Relaxed structures: Fm-3m Au(111) on R-3m RbNdSe2(10-14)

17 cells of Au(111) on 3 of RbNdSe2(10-14), with [3-41] along [3-2-1-1]; the film is strained by +1.2% and −3.0% in the plane and +1.2% along its normal. The learned potential PET-MAD placed the film on the substrate, for up to three pairs of terminations. DFT then relaxed up to 6 Å on each side of the interface, with the rest of the substrate held and the rest of the film rigid, and the same atoms of each slab alone.

The interface (Au85Nd18Rb18Se36), relaxed in r2SCAN+rVV10:
157
Lattice="4.3439 9.3783 0 -8.6877 9.3783 0 0 0 43.2" pbc="T T F"
Se 0.003 1.818 7.124
Se -4.341 11.196 7.124
Se 0.003 11.196 7.124
Rb -6.51 8.514 7.165
Rb -2.166 8.514 7.165
Rb 2.178 8.514 7.165
Nd -2.172 3.738 7.502
Se -4.344 5.84 7.508
Se 0 5.84 7.508
Nd -6.516 13.117 7.502
Nd -2.172 13.117 7.502
Se -4.344 15.218 7.508
Se -2.172 3.883 10.417
Se -6.516 13.261 10.417
Se -2.172 13.261 10.417
Rb 0.002 1.235 10.524
Nd -4.345 5.985 10.509
Nd -0.001 5.985 10.509
Rb -4.342 10.613 10.524
Rb 0.002 10.613 10.524
Nd -4.345 15.363 10.509
Se -6.519 8.018 10.705
Se -2.175 8.018 10.705
Se 2.169 8.018 10.705
Se -4.344 6 13.566
Se 0 6 13.566
Se -4.344 15.378 13.566
Rb -2.172 3.342 13.764
Nd -6.516 8.031 13.764
Nd -2.172 8.031 13.764
Nd 2.172 8.031 13.764
Rb -6.516 12.721 13.764
Rb -2.172 12.721 13.764
Se 0 0.685 13.962
Se -4.344 10.064 13.962
Se 0 10.064 13.962
Se -6.516 8.011 16.745
Se -2.172 8.011 16.745
Se 2.172 8.011 16.745
Nd 0 0.665 16.943
Rb -4.344 5.354 16.943
Rb 0 5.354 16.943
Nd -4.344 10.043 16.943
Nd 0 10.043 16.943
Rb -4.344 14.733 16.943
Se -2.172 2.697 17.141
Se -6.516 12.075 17.141
Se -2.172 12.075 17.141
Se 0.002 0.68 19.922
Se -4.341 10.057 19.916
Se 0.005 10.052 19.923
Nd -2.168 2.714 20.132
Nd -6.513 12.095 20.132
Nd -2.169 12.084 20.132
Rb -6.513 7.409 20.165
Rb -2.173 7.407 20.172
Rb 2.183 7.4 20.171
Se -4.347 4.748 20.375
Se 0.001 4.756 20.391
Se -4.33 14.126 20.381
Se -2.174 2.676 23.08
Se -6.507 12.047 23.072
Se -2.156 12.042 23.099
Rb 0.009 0.049 23.303
Rb -4.343 9.432 23.267
Rb 0.015 9.418 23.3
Nd -4.326 4.684 23.357
Nd 0.001 4.657 23.38
Nd -4.337 14.036 23.367
Se -2.182 6.728 23.585
Se 2.19 6.677 23.562
Se -2.147 16.115 23.558
Au 2.447 5.773 26.109
Au -3.153 6.862 26.136
Au -6.024 7.404 26.138
Au -2.405 11.825 26.111
Au -2.122 4.074 26.224
Au -5.215 12.383 26.207
Au -1.135 1.343 26.34
Au 0.651 3.534 26.286
Au -0.35 6.294 26.327
Au 0.406 11.285 26.309
Au -3.425 14.545 26.332
Au 1.399 8.558 26.382
Au -1.42 9.116 26.406
Au -7.003 10.199 26.356
Au -0.586 13.99 26.365
Au -4.471 17.377 26.423
Au -4.218 9.659 26.451
Au -4.407 7.888 28.632
Au -0.598 4.661 28.727
Au -3.388 5.213 28.704
Au 1.202 6.857 28.714
Au -1.621 7.412 28.725
Au -7.176 8.488 28.723
Au 1.947 11.857 28.742
Au -0.88 12.386 28.735
Au -3.661 12.924 28.707
Au -6.463 13.524 28.667
Au -1.881 15.138 28.722
Au -4.696 15.687 28.712
Au 0.423 1.923 28.754
Au 2.99 9.087 28.774
Au 0.167 9.642 28.764
Au -2.661 10.201 28.763
Au -5.482 10.769 28.768
Au -0.829 3.019 31.109
Au 0.959 5.225 31.109
Au -1.852 5.777 31.109
Au -4.662 6.329 31.109
Au 2.748 7.432 31.109
Au -0.063 7.984 31.109
Au -2.874 8.535 31.109
Au -5.684 9.087 31.109
Au -8.495 9.639 31.109
Au 1.726 10.19 31.109
Au -1.085 10.742 31.109
Au -3.896 11.294 31.109
Au -6.706 11.845 31.109
Au 0.704 12.949 31.109
Au -2.107 13.5 31.109
Au -4.918 14.052 31.109
Au -3.129 16.259 31.109
Au -1.08 1.366 33.512
Au 0.709 3.573 33.512
Au -2.102 4.124 33.512
Au 2.498 5.779 33.512
Au -0.313 6.331 33.512
Au -3.124 6.883 33.512
Au -5.935 7.434 33.512
Au 1.475 8.538 33.512
Au -1.335 9.089 33.512
Au -4.146 9.641 33.512
Au -6.957 10.193 33.512
Au 0.453 11.296 33.512
Au -2.357 11.848 33.512
Au -5.168 12.399 33.512
Au -0.569 14.054 33.512
Au -3.38 14.606 33.512
Au -4.402 17.364 33.512
Au 0.46 1.916 35.977
Au -0.562 4.675 35.977
Au -3.373 5.226 35.977
Au 1.227 6.881 35.977
Au -1.584 7.433 35.977
Au -4.395 7.985 35.977
Au -7.206 8.536 35.977
Au 3.015 9.088 35.977
Au 0.205 9.64 35.977
Au -2.606 10.191 35.977
Au -5.417 10.743 35.977
Au 1.993 11.846 35.977
Au -0.817 12.398 35.977
Au -3.628 12.95 35.977
Au -6.439 13.501 35.977
Au -1.839 15.156 35.977
Au -4.65 15.708 35.977

The strained slab of Fm-3m Au(111) alone (Au85), relaxed in r2SCAN+rVV10:
85
Lattice="4.3439 9.3783 0 -8.6877 9.3783 0 0 0 23.04" pbc="T T F"
Au -1.121 1.35 6.73
Au 0.668 3.556 6.73
Au -2.143 4.107 6.73
Au 2.457 5.763 6.73
Au -0.353 6.314 6.73
Au -3.165 6.865 6.73
Au -5.975 7.417 6.73
Au 1.435 8.521 6.73
Au -1.376 9.072 6.73
Au -4.187 9.624 6.731
Au -6.998 10.176 6.73
Au 0.412 11.279 6.73
Au -2.398 11.831 6.73
Au -5.209 12.383 6.73
Au -0.609 14.037 6.73
Au -3.42 14.589 6.73
Au -4.442 17.348 6.73
Au 0.434 1.902 9.149
Au -0.588 4.66 9.149
Au -3.399 5.211 9.149
Au 1.201 6.866 9.149
Au -1.61 7.418 9.149
Au -4.421 7.97 9.149
Au -7.231 8.522 9.149
Au 2.99 9.073 9.149
Au 0.179 9.624 9.149
Au -2.632 10.176 9.149
Au -5.443 10.729 9.149
Au 1.967 11.831 9.149
Au -0.843 12.383 9.149
Au -3.654 12.935 9.149
Au -6.465 13.487 9.149
Au -1.865 15.141 9.149
Au -4.676 15.693 9.149
Au -0.817 3.007 11.523
Au 0.972 5.213 11.523
Au -1.839 5.765 11.523
Au -4.649 6.317 11.523
Au 2.761 7.42 11.523
Au -0.05 7.972 11.523
Au -2.861 8.524 11.523
Au -5.671 9.075 11.523
Au -8.482 9.627 11.523
Au 1.739 10.178 11.523
Au -1.072 10.73 11.523
Au -3.883 11.282 11.523
Au -6.694 11.833 11.523
Au 0.717 12.937 11.523
Au -2.094 13.488 11.523
Au -4.905 14.04 11.523
Au -3.116 16.247 11.523
Au -1.067 1.355 13.926
Au 0.722 3.561 13.926
Au -2.089 4.113 13.926
Au 2.51 5.768 13.926
Au -0.3 6.319 13.926
Au -3.111 6.871 13.926
Au -5.922 7.423 13.926
Au 1.488 8.526 13.926
Au -1.323 9.078 13.926
Au -4.133 9.629 13.926
Au -6.944 10.181 13.926
Au 0.466 11.284 13.926
Au -2.345 11.836 13.926
Au -5.155 12.388 13.926
Au -0.556 14.043 13.926
Au -3.367 14.594 13.926
Au -4.389 17.353 13.926
Au 0.473 1.905 16.391
Au -0.549 4.663 16.391
Au -3.36 5.215 16.391
Au 1.239 6.87 16.391
Au -1.571 7.421 16.391
Au -4.382 7.973 16.391
Au -7.193 8.525 16.391
Au 3.028 9.076 16.391
Au 0.217 9.628 16.391
Au -2.593 10.18 16.391
Au -5.404 10.731 16.391
Au 2.006 11.835 16.391
Au -0.805 12.386 16.391
Au -3.615 12.938 16.391
Au -6.426 13.49 16.391
Au -1.827 15.145 16.391
Au -4.638 15.696 16.391
